Relaxed crystal structures

GeSi7C8 (F-43m), relaxed in r2SCAN+rVV10:
{"group": "F-43m", "cell": {"a": 8.757}, "sites": [["Ge", "4a", 0, 0, 0], ["Si", "4b", 0.5, 0.5, 0.5], ["Si", "24g", 0.0004, 0.25, 0.25], ["C", "16e", 0.1283, 0.1283, 0.1283], ["C", "16e", 0.6251, 0.6251, 0.6251]]}

Li2C2 (Immm), relaxed in r2SCAN+rVV10:
{"group": "Immm", "cell": {"a": 3.591, "b": 4.814, "c": 5.336}, "sites": [["Li", "4j", 0, 0.5, 0.2388], ["C", "4g", 0, 0.1298, 0]]}

Ba4C7 (I-42d), relaxed in r2SCAN+rVV10:
{"group": "I-42d", "cell": {"a": 9.428, "c": 10.428}, "sites": [["Ba", "16e", 0.0558, 0.2942, 0.9303], ["C", "4a", 0, 0, 0], ["C", "8c", 0, 0, 0.1266], ["C", "8d", 0.3151, 0.25, 0.125], ["C", "8d", 0.4486, 0.25, 0.125]]}

Ba4C7 (P212121), relaxed in r2SCAN+rVV10:
{"group": "P2_12_12_1", "cell": {"a": 9.312, "b": 9.391, "c": 10.581}, "sites": [["Ba", "4a", 0.0475, 0.0523, 0.0678], ["Ba", "4a", 0.0645, 0.9549, 0.4534], ["Ba", "4a", 0.1863, 0.7002, 0.7919], ["Ba", "4a", 0.2191, 0.3133, 0.6759], ["C", "4a", 0.0064, 0.7444, 0.0032], ["C", "4a", 0.0087, 0.2637, 0.3737], ["C", "4a", 0.0119, 0.2928, 0.2515], ["C", "4a", 0.0634, 0.0189, 0.7852], ["C", "4a", 0.1801, 0.0065, 0.7259], ["C", "4a", 0.2323, 0.4284, 0.9502], ["C", "4a", 0.2487, 0.308, 0.0007]]}

Ca2C3 (Pa-3), relaxed in r2SCAN+rVV10:
{"group": "Pa-3", "cell": {"a": 6.898}, "sites": [["Ca", "8c", 0.3157, 0.3157, 0.3157], ["C", "4a", 0, 0, 0], ["C", "8c", 0.1113, 0.1113, 0.1113]]}

La4C9 (I-43d), relaxed in r2SCAN+rVV10:
{"group": "I-43d", "cell": {"a": 9.334}, "sites": [["La", "16c", 0.0382, 0.0382, 0.0382], ["C", "12a", 0.375, 0, 0.25], ["C", "24d", 0.2343, 0, 0.25]]}

La4C9 (R3c), relaxed in r2SCAN+rVV10:
{"group": "R3c", "cell": {"a": 13.723, "c": 7.419}, "sites": [["La", "6a", 0, 0, 0], ["La", "18b", 0.0096, 0.4577, 0.3354], ["C", "18b", 0.002, 0.2552, 0.3247], ["C", "18b", 0.1603, 0.0395, 0.7515], ["C", "18b", 0.1858, 0.4682, -0.0489]]}
